Relaxed point defects in TiHfZr2C2N2 (Cmmm)

Each is one defect in a periodic cell, named by the atoms that it adds and removes. Nearby atoms may have rearranged, and its site needn't be the most stable one. Unless it was free, the lattice is the bulk crystal's, which may come from another functional.

One interstitial H atom (C12HHf6N12Ti6Zr12), relaxed in PBEsol with the lattice free:
49
Lattice="9.0775 0.0119 -0.0007 13.6037 -9.5441 -0.0013 27.2163 -12.7138 -6.3949" pbc="T T T"
Ti 31.752 -15.891 -6.375
Zr 34.025 -17.482 -4.811
C 36.297 -17.531 -4.804
Zr 38.565 -17.476 -4.806
C 31.756 -17.443 -4.802
C 31.756 -14.359 -4.81
C 27.215 -14.26 -4.809
Zr 29.485 -14.293 -4.8
Zr 34.033 -14.301 -4.802
H 27.758 -12.161 -4.804
C 22.694 -11.074 -4.801
Zr 24.939 -11.116 -4.807
C 27.225 -11.138 -4.802
Zr 29.558 -11.08 -4.812
N 29.5 -15.893 -3.209
Ti 31.757 -15.897 -3.21
N 34.008 -15.89 -3.209
Hf 36.294 -15.897 -3.211
N 24.975 -12.721 -3.194
N 29.477 -12.712 -3.203
Hf 31.774 -12.715 -3.207
Hf 18.148 -9.525 -3.195
N 20.431 -9.532 -3.214
Ti 22.699 -9.528 -3.227
N 24.951 -9.533 -3.21
Ti 27.17 -12.759 -3.073
C 27.218 -11.176 -1.599
Zr 20.407 -11.145 -1.62
C 22.678 -11.074 -1.617
Zr 24.954 -11.124 -1.6
C 22.687 -7.997 -1.621
Zr 15.884 -7.949 -1.606
C 18.152 -7.893 -1.609
Zr 20.415 -7.941 -1.62
Zr 11.335 -4.778 -1.595
Zr 15.89 -4.768 -1.603
C 18.152 -4.81 -1.607
C 13.61 -4.712 -1.6
Ti 22.638 -9.575 -0.139
N 15.867 -9.537 -0.015
Hf 18.163 -9.54 -0.009
N 20.44 -9.538 -0.023
Ti 9.089 -6.358 -0.018
N 11.335 -6.368 -0.004
N 15.9 -6.352 -0.01
Hf 13.612 -6.347 -0.023
N 6.796 -3.178 -0.008
Hf 9.077 -3.18 -0.004
N 11.357 -3.169 -0.001
